Computed properties of BaTi2P2 (I4/mmm)

BaTi2P2 was built from BaV2P2 (I4/mmm; itself a constructed crystal) by replacing V by Ti.

How was it computed?
The DFT code relaxed the cell in r2SCAN, with the DFT code's soft PAW datasets, plane waves to 500 eV, Gaussian smearing of 0.1 eV. A copy was also relaxed with the hybrid HSE06.

Computing times, on virtual CPUs of a shared AMD EPYC server
Method | k-points | One run
r2SCAN | 10×10×10 | 38 s on 1 CPU
r2SCAN+SOC | 10×10×10 | 89 s on 1 CPU
HSE06 | 8×8×8 | 30 s on 6 CPUs
PBEsol+DMFT (w2dynamics) | 8×8×8 | not given
One run is the wall time to compute the 5-atom cell from scratch, at fixed geometry with those k-points, plus any analysis of its bands, orbitals and charges, which differs between methods. DMFT's k-points and times are for primitive cells, which can have fewer atoms, and one run covers its bands and all the iterations of its loop.

The formation energy's elemental references include orthorhombic P. The plasma energy is the unscreened one, from the bands' slopes on the Fermi surface, which was sampled on a fine grid of its own, and not on the k-mesh. It is not the plasmon's energy, which is shifted by transitions between bands. Among metals that have been measured, Drude fits to optical data mostly come within 10% of such values for simple and noble metals. They are up to about 40% lower for transition metals and their compounds, and lower still for strongly correlated ones. The mean over directions is a root mean square. The resistivity is only the part that phonons cause in a perfect, ordered crystal, by the Boltzmann equation with harmonic phonons and no thermal expansion. In tests, half of 74 compounds measured 1.1 to 2 times r2SCAN's value, or 1.2 to 2.1 times PBEsol's, in part from their defects. A quarter measured more, carbides often several times as much, and a few about a third less than was computed. The mean over directions is the inverse of the mean conductivity, and is near a polycrystal's value. HSE06 tends to make a metal's bands too wide and its moments too large, so a GGA is often nearer to measurement.

Where are the atoms?
data_BaTi2P2
_symmetry_space_group_name_H-M 'I4/mmm'
_symmetry_Int_Tables_number 139
_cell_length_a 4.07
_cell_length_b 4.07
_cell_length_c 13.4
_cell_angle_alpha 90
_cell_angle_beta 90
_cell_angle_gamma 90
loop_
_atom_site_label
_atom_site_fract_x
_atom_site_fract_y
_atom_site_fract_z
P1 0 0 0.3559
Ti1 0 0.5 0.25
Ba1 0 0 0

What does the calculation predict?
Formation energy (eV/atom): r2SCAN gives −1.187, HSE06 gives −1.147
Volume per atom (Å³): r2SCAN gives 22.19, HSE06 gives 21.93
Resistivity from phonons at 300 K (mean over directions), in μΩ cm: r2SCAN gives 41.5
Drude plasma energy (mean over directions), in eV: r2SCAN gives 3.53

It has no band gap in r2SCAN, and the states at the Fermi level are mainly Ti d. It has none in HSE06 either. Dynamical mean-field theory (PBEsol+DMFT in w2dynamics; U = 3.7 eV and J = 0.57 eV on Ti d; a static U of 2 eV on P p) describes the paramagnet at 600 K. Such results depend on U and J, and some true Mott insulators stay metals. The paramagnet is a Fermi liquid. It has a mass enhancement of 1.3 and no large unscreened d moment.

What is known of its stability?
At 0 K, r2SCAN finds no imaginary vibration in a supercell of 320 atoms.